Relaxed crystal structures

Pa3U (I4/mmm), relaxed in PBE:
{"group": "I4/mmm", "cell": {"a": 5.491, "c": 6.283}, "sites": [["U", "2a", 0, 0, 0], ["Pa", "2b", 0, 0, 0.5], ["Pa", "4d", 0, 0.5, 0.25]]}
